Relaxed structures: Ta2WMo2Si3

In Ta2WMo2Si3, one Ta atom in 8 was replaced by Ti, Hf or Pb. All runs used one cell of 32 atoms, in which the atoms and the lattice relaxed.

Ta2WMo2Si3 (C2/c), relaxed in r2SCAN:
{"group": "C2/c", "cell": {"a": 10.995, "b": 9.68, "c": 5.024, "beta": 117.19}, "sites": [["Mo", "8f", 0.219, 0.4244, 0.7189], ["Si", "4e", 0, 0.4999, 0.75], ["Si", "8f", 0.166, 0.1638, 0.666], ["Ta", "8f", 0.078, 0.2737, 0.0781], ["W", "4e", 0, 0, 0.75]]}

Ta2WMo2Si3 (C2/c), relaxed in PBEsol:
{"group": "C2/c", "cell": {"a": 10.955, "b": 9.645, "c": 5.006, "beta": 117.19}, "sites": [["Mo", "8f", 0.2197, 0.4249, 0.7196], ["Si", "4e", 0, 0.4999, 0.75], ["Si", "8f", 0.1663, 0.1645, 0.6663], ["Ta", "8f", 0.0779, 0.2736, 0.0779], ["W", "4e", 0, 0, 0.75]]}

Ta2WMo2Si3 (C2/c), relaxed in HSE06:
{"group": "C2/c", "cell": {"a": 10.977, "b": 9.641, "c": 5.021, "beta": 117.21}, "sites": [["Mo", "8f", 0.2189, 0.4246, 0.7187], ["Si", "4e", 0, 0.4999, 0.75], ["Si", "8f", 0.1665, 0.1635, 0.6665], ["Ta", "8f", 0.078, 0.2727, 0.078], ["W", "4e", 0, 0, 0.75]]}

Ta2WMo2Si3 (C2/c), relaxed in HSE03:
{"group": "C2/c", "cell": {"a": 10.982, "b": 9.65, "c": 5.022, "beta": 117.21}, "sites": [["Mo", "8f", 0.2189, 0.4246, 0.7188], ["Si", "4e", 0, 0.4999, 0.75], ["Si", "8f", 0.1664, 0.1636, 0.6664], ["Ta", "8f", 0.078, 0.2729, 0.0781], ["W", "4e", 0, 0, 0.75]]}

Ti substituting for Ta in Ta2WMo2Si3 (C2/c), 1 in 8, relaxed in r2SCAN:
32
Lattice="-4.8392 -4.886 2.511 -4.8345 4.8814 -2.5108 0.0001 0.0008 -10.042" pbc="T T T"
Ta -7.028 0.764 -10.042
Mo -4.104 2.142 -10.047
Si -6.42 3.267 -10.026
Si -4.838 0.008 -8.785
Si -6.425 -3.265 -7.534
Mo -4.105 -2.133 -7.531
Ta -7.025 -0.756 -7.529
Ta -2.645 0.762 -7.533
Mo -5.574 2.143 -7.529
Si -3.251 3.263 -7.531
W -4.837 -4.882 -6.276
Si -4.82 -0.002 -6.273
W -0.005 0.004 -6.276
Si -3.252 -3.244 -5.017
Mo -5.568 -2.137 -5.027
Ti -2.639 -0.761 -5.022
Ta -7.025 0.757 -5.021
Si -1.601 1.597 -5.018
Mo -4.097 2.129 -5.015
Si -6.425 3.259 -5.038
Si -4.821 -0.011 -3.771
W -0.009 -0.004 -3.766
W -4.835 4.877 -3.766
Mo -4.118 -2.144 -2.51
Ta -7.018 -0.772 -2.513
Ta -2.647 0.754 -2.508
Mo -5.573 2.134 -2.513
Si -3.248 3.26 -2.512
Si -4.838 0 -1.255
Si -3.257 -3.272 -0.004
Mo -5.567 -2.14 0.006
Ta -2.649 -0.767 0.001

Ti substituting for Ta in Ta2WMo2Si3 (C2/c), 1 in 8, relaxed in PBEsol:
32
Lattice="-4.8209 -4.8666 2.5014 -4.8162 4.8621 -2.5013 0.0001 0.0003 -10.0047" pbc="T T T"
Ta -7.002 0.759 -10.006
Mo -4.093 2.14 -10.01
Si -6.403 3.25 -9.985
Si -4.82 0.008 -8.752
Si -6.407 -3.248 -7.506
Mo -4.094 -2.133 -7.503
Ta -7 -0.75 -7.501
Ta -2.634 0.757 -7.505
Mo -5.548 2.142 -7.501
Si -3.233 3.247 -7.502
W -4.819 -4.863 -6.253
W -0.004 0.005 -6.253
Si -4.801 -0.003 -6.249
Si -3.234 -3.223 -4.999
Mo -5.544 -2.136 -5.008
Ti -2.63 -0.756 -5.003
Ta -6.998 0.752 -5.002
Si -1.602 1.591 -5
Mo -4.089 2.129 -4.997
Si -6.409 3.243 -5.022
Si -4.8 -0.012 -3.758
W -0.008 -0.005 -3.752
W -4.817 4.857 -3.752
Mo -4.108 -2.144 -2.5
Ta -6.992 -0.769 -2.503
Ta -2.635 0.75 -2.499
Mo -5.546 2.131 -2.504
Si -3.229 3.243 -2.503
Si -4.819 -0.001 -1.25
Si -3.238 -3.256 -0.004
Mo -5.541 -2.138 0.005
Ta -2.637 -0.763 0.001

Ti substituting for Ta in Ta2WMo2Si3 (C2/c), 1 in 8, relaxed in HSE06:
32
Lattice="-4.8171 -4.8761 2.5097 -4.8128 4.8719 -2.5095 0.0002 0.001 -10.0364" pbc="T T T"
Ta -7.009 0.76 -10.037
Mo -4.088 2.136 -10.042
Si -6.387 3.254 -10.015
Si -4.817 0.01 -8.78
Si -6.393 -3.251 -7.529
Mo -4.088 -2.126 -7.527
Ta -7.005 -0.749 -7.525
Ta -2.621 0.756 -7.529
Mo -5.548 2.138 -7.525
Si -3.241 3.25 -7.525
W -4.815 -4.873 -6.272
Si -4.798 0 -6.27
W -0.005 0.006 -6.272
Si -3.24 -3.227 -5.015
Mo -5.539 -2.129 -5.026
Ti -2.614 -0.757 -5.019
Ta -7.006 0.751 -5.017
Si -1.59 1.599 -5.015
Mo -4.081 2.123 -5.011
Si -6.394 3.245 -5.041
Si -4.798 -0.011 -3.769
W -0.009 -0.004 -3.764
W -4.815 4.867 -3.764
Mo -4.103 -2.136 -2.507
Ta -6.997 -0.769 -2.511
Ta -2.624 0.748 -2.507
Mo -5.546 2.128 -2.511
Si -3.236 3.246 -2.512
Si -4.816 0.001 -1.254
Si -3.246 -3.26 -0.004
Mo -5.537 -2.132 0.007
Ta -2.625 -0.765 0.001

Ti substituting for Ta in Ta2WMo2Si3 (C2/c), 1 in 8, relaxed in HSE03:
32
Lattice="-4.8224 -4.8788 2.5098 -4.818 4.8745 -2.5097 0.0001 0.0009 -10.0374" pbc="T T T"
Ta -7.014 0.762 -10.038
Mo -4.092 2.138 -10.043
Si -6.396 3.257 -10.017
Si -4.822 0.01 -8.781
Si -6.401 -3.255 -7.53
Mo -4.093 -2.128 -7.528
Ta -7.01 -0.751 -7.526
Ta -2.626 0.758 -7.529
Mo -5.553 2.14 -7.526
Si -3.243 3.253 -7.526
W -4.82 -4.875 -6.273
Si -4.803 0 -6.27
W -0.005 0.005 -6.273
Si -3.243 -3.231 -5.015
Mo -5.546 -2.131 -5.027
Ti -2.62 -0.758 -5.02
Ta -7.011 0.753 -5.018
Si -1.593 1.598 -5.016
Mo -4.085 2.125 -5.012
Si -6.402 3.249 -5.04
Si -4.803 -0.011 -3.77
W -0.01 -0.004 -3.765
W -4.82 4.87 -3.764
Mo -4.107 -2.139 -2.508
Ta -7.003 -0.77 -2.512
Ta -2.628 0.75 -2.507
Mo -5.552 2.13 -2.511
Si -3.239 3.249 -2.512
Si -4.822 0 -1.254
Si -3.248 -3.263 -0.004
Mo -5.544 -2.134 0.007
Ta -2.63 -0.766 0.001

Hf substituting for Ta in Ta2WMo2Si3 (C2/c), 1 in 8, relaxed in r2SCAN:
32
Lattice="-4.851 -4.9037 2.5178 -4.8468 4.8995 -2.5178 0.0001 -0.0002 -10.0715" pbc="T T T"
W -4.845 4.897 -11.335
Ta -7.047 0.77 -10.065
Mo -4.114 2.143 -10.081
Si -6.43 3.28 -10.096
Si -4.853 -0.005 -8.82
Si -6.436 -3.284 -7.552
Mo -4.117 -2.143 -7.562
Ta -7.039 -0.782 -7.554
Ta -2.656 0.778 -7.581
Si -8.109 1.58 -7.554
Mo -5.552 2.117 -7.557
Si -3.256 3.284 -7.545
Si -4.857 0.001 -6.307
W -0.006 -0.003 -6.295
Mo -5.575 -2.15 -5.04
Hf -2.652 -0.788 -5.033
Ta -7.051 0.772 -5.042
Mo -4.104 2.134 -5.025
Si -6.426 3.28 -5.01
Si -4.863 0.007 -3.761
W -0.003 0.003 -3.774
Si -6.435 -3.266 -2.52
Mo -4.124 -2.144 -2.508
Ta -7.046 -0.76 -2.517
Ta -2.66 0.771 -2.489
Mo -5.588 2.15 -2.515
Si -3.256 3.277 -2.526
Si -4.859 0.002 -1.255
Si -3.264 -3.275 -0.003
Mo -5.582 -2.147 0.003
Ta -2.662 -0.765 -0.002
W -4.845 -4.898 1.26

Hf substituting for Ta in Ta2WMo2Si3 (C2/c), 1 in 8, relaxed in PBEsol:
32
Lattice="-4.832 -4.8846 2.5084 -4.8276 4.8804 -2.5083 0.0001 -0.0006 -10.0344" pbc="T T T"
W -4.827 4.877 -11.293
Si -6.412 3.262 -10.057
Ta -7.02 0.764 -10.029
Mo -4.103 2.141 -10.044
Si -4.834 -0.005 -8.787
Ta -2.645 0.772 -7.551
Si -6.418 -3.268 -7.524
Mo -4.107 -2.143 -7.533
Ta -7.013 -0.778 -7.526
Si -8.071 1.579 -7.526
Mo -5.527 2.117 -7.53
Si -3.236 3.267 -7.517
Si -4.837 0.001 -6.283
W -0.005 -0.003 -6.272
Mo -5.549 -2.149 -5.02
Hf -2.641 -0.782 -5.014
Ta -7.023 0.767 -5.023
Mo -4.094 2.133 -5.007
Si -6.407 3.262 -4.993
W -0.002 0.003 -3.761
Si -4.843 0.006 -3.748
Si -6.417 -3.25 -2.511
Mo -4.112 -2.143 -2.499
Ta -7.019 -0.756 -2.508
Ta -2.647 0.766 -2.482
Mo -5.561 2.147 -2.506
Si -3.237 3.26 -2.517
Si -4.839 0.001 -1.251
Si -3.245 -3.258 -0.003
Mo -5.555 -2.144 0.002
Ta -2.649 -0.761 -0.001
W -4.827 -4.88 1.255

Hf substituting for Ta in Ta2WMo2Si3 (C2/c), 1 in 8, relaxed in HSE06:
32
Lattice="-4.8298 -4.8952 2.5166 -4.8261 4.8915 -2.5166 0 -0.0006 -10.0674" pbc="T T T"
W -4.824 4.888 -11.33
Ta -7.03 0.768 -10.061
Mo -4.1 2.135 -10.077
Si -6.397 3.268 -10.091
Si -4.834 -0.007 -8.816
Mo -4.099 -2.137 -7.559
Ta -7.021 -0.778 -7.551
Ta -2.634 0.775 -7.58
Si -8.076 1.584 -7.553
Mo -5.522 2.109 -7.555
Si -6.404 -3.272 -7.549
Si -3.246 3.272 -7.539
Si -4.837 0.001 -6.306
W -0.005 -0.002 -6.293
Mo -5.548 -2.144 -5.041
Hf -2.631 -0.785 -5.031
Ta -7.035 0.77 -5.04
Mo -4.089 2.127 -5.023
Si -6.394 3.269 -5.008
Si -4.843 0.007 -3.758
Si -6.404 -3.255 -2.519
Mo -4.107 -2.136 -2.506
Ta -7.027 -0.757 -2.516
Ta -2.639 0.768 -2.486
Mo -5.56 2.145 -2.513
Si -3.245 3.266 -2.526
W -4.832 -4.892 -1.256
Si -4.839 0.002 -1.254
Si -3.252 -3.263 -0.002
Mo -5.553 -2.142 0.003
Ta -2.64 -0.763 -0.001
W -4.824 -4.89 1.259

Hf substituting for Ta in Ta2WMo2Si3 (C2/c), 1 in 8, relaxed in HSE03:
32
Lattice="-4.835 -4.8978 2.5168 -4.8312 4.894 -2.5168 0 -0.0007 -10.0685" pbc="T T T"
W -4.829 4.891 -11.331
Ta -7.034 0.769 -10.062
Mo -4.104 2.137 -10.078
Si -6.406 3.271 -10.093
Si -4.838 -0.006 -8.817
Mo -4.105 -2.139 -7.56
Ta -7.027 -0.78 -7.552
Ta -2.638 0.777 -7.58
Si -8.084 1.583 -7.553
Mo -5.528 2.111 -7.556
Si -6.412 -3.276 -7.55
Si -3.248 3.275 -7.54
Si -4.842 0.001 -6.307
W -0.005 -0.003 -6.293
Mo -5.554 -2.147 -5.041
Hf -2.636 -0.787 -5.031
Ta -7.04 0.771 -5.041
Mo -4.093 2.129 -5.023
Si -6.402 3.272 -5.007
Si -4.848 0.007 -3.759
Si -6.412 -3.258 -2.519
Mo -4.112 -2.138 -2.507
Ta -7.033 -0.759 -2.517
Ta -2.643 0.77 -2.486
Mo -5.567 2.147 -2.513
Si -3.248 3.269 -2.526
W -4.837 -4.895 -1.256
Si -4.844 0.002 -1.254
Si -3.255 -3.266 -0.002
Mo -5.56 -2.143 0.003
Ta -2.645 -0.764 -0.001
W -4.829 -4.893 1.26

Pb substituting for Ta in Ta2WMo2Si3 (C2/c), 1 in 8, relaxed in r2SCAN:
32
Lattice="-4.882 -4.9146 2.5257 -4.8662 4.9003 -2.523 0.0028 -0.0079 -10.113" pbc="T T T"
Si -6.44 3.239 -10.299
Ta -7.095 0.76 -10.092
Mo -4.126 2.111 -10.116
Si -4.899 -0.026 -8.855
Si -6.482 -3.304 -7.589
Mo -4.182 -2.161 -7.595
Ta -7.092 -0.798 -7.59
Ta -2.683 0.733 -7.578
Si -8.165 1.559 -7.581
Mo -5.51 2.079 -7.615
Si -3.258 3.268 -7.559
W -4.873 -4.916 -6.335
W -9.72 -0.029 -6.326
Si -4.911 -0.021 -6.345
Mo -5.649 -2.18 -5.064
Ta -7.08 0.771 -5.085
Mo -4.134 2.146 -5.062
Pb -2.508 -0.792 -5.047
Si -6.429 3.256 -4.838
W -9.711 -0.004 -3.772
Si -4.921 -0.006 -3.77
Si -6.429 -3.202 -2.516
Mo -4.16 -2.13 -2.517
Ta -7.101 -0.734 -2.519
Ta -2.695 0.74 -2.535
Mo -5.629 2.146 -2.509
Si -3.278 3.267 -2.541
Si -4.906 -0.005 -1.254
Si -3.288 -3.255 -0.016
Mo -5.625 -2.17 0.006
Ta -2.71 -0.743 0.004
W -4.865 -4.882 1.27

Pb substituting for Ta in Ta2WMo2Si3 (C2/c), 1 in 8, relaxed in HSE03:
32
Lattice="-4.8685 -4.907 2.5229 -4.851 4.8916 -2.5191 0.0039 -0.0096 -10.1025" pbc="T T T"
Si -6.417 3.225 -10.282
Ta -7.083 0.754 -10.078
Mo -4.115 2.101 -10.107
W -9.711 -0.02 -8.848
Si -4.883 -0.029 -8.844
Si -6.461 -3.295 -7.582
Mo -4.172 -2.155 -7.582
Ta -7.08 -0.796 -7.58
Ta -2.667 0.731 -7.568
Si -8.141 1.564 -7.577
Mo -5.478 2.075 -7.612
Si -3.247 3.257 -7.545
W -9.687 -0.03 -6.319
Si -4.893 -0.02 -6.334
Mo -5.63 -2.18 -5.062
Ta -7.067 0.769 -5.083
Mo -4.128 2.139 -5.054
Pb -2.485 -0.793 -5.041
Si -6.407 3.245 -4.832
W -9.681 -0.005 -3.766
Si -4.905 -0.008 -3.769
Si -6.409 -3.195 -2.511
Mo -4.152 -2.124 -2.518
Ta -7.089 -0.735 -2.516
Ta -2.681 0.739 -2.534
Mo -5.614 2.141 -2.502
Si -3.271 3.255 -2.54
Si -4.894 -0.007 -1.252
Si -3.282 -3.247 -0.016
Mo -5.607 -2.167 0.01
Ta -2.697 -0.744 0.004
W -4.853 -4.875 1.268
